Relaxed crystal structures

CdTiN2 (I41/amd), relaxed in r2SCAN:
{"group": "I4_1/amd", "origin": 1, "cell": {"a": 4.436, "c": 9.315}, "sites": [["Ti", "4a", 0, 0, 0], ["Cd", "4b", 0, 0, 0.5], ["N", "8e", 0, 0, 0.2177]]}

BaCdOS (I-4m2), relaxed in r2SCAN:
{"group": "I-4m2", "cell": {"a": 4.341, "c": 18.697}, "sites": [["Cd", "2a", 0, 0, 0], ["Cd", "2c", 0, 0.5, 0.25], ["Ba", "4e", 0, 0, 0.4064], ["S", "4e", 0, 0, 0.1714], ["O", "4f", 0, 0.5, 0.0075]]}

BaCdO2 (I-42d), relaxed in r2SCAN:
{"group": "I-42d", "cell": {"a": 6.194, "c": 7.658}, "sites": [["Cd", "4a", 0, 0, 0], ["Ba", "4b", 0, 0, 0.5], ["O", "8d", 0.2015, 0.25, 0.125]]}

BaCdO2 (Fdd2), relaxed in r2SCAN:
{"group": "Fdd2", "cell": {"a": 9.545, "b": 7.736, "c": 7.63}, "sites": [["Cd", "8a", 0, 0, 0], ["Ba", "8a", 0, 0, 0.5178], ["O", "16b", 0.2239, 0.0233, 0.0581]]}

BaCdPF (R-3m), relaxed in r2SCAN:
{"group": "R-3m", "cell": {"a": 4.398, "c": 33.74}, "sites": [["Ba", "6c", 0, 0, 0.3867], ["Cd", "6c", 0, 0, 0.1961], ["P", "6c", 0, 0, 0.1141], ["F", "6c", 0, 0, 0.3075]]}

BaCdPF (P63mc), relaxed in r2SCAN:
{"group": "P6_3mc", "cell": {"a": 4.422, "c": 11.48}, "sites": [["Ba", "2b", "1/3", "2/3", 0], ["Cd", "2a", 0, 0, 0.2653], ["F", "2a", 0, 0, 0.0496], ["P", "2b", "1/3", "2/3", 0.303]]}
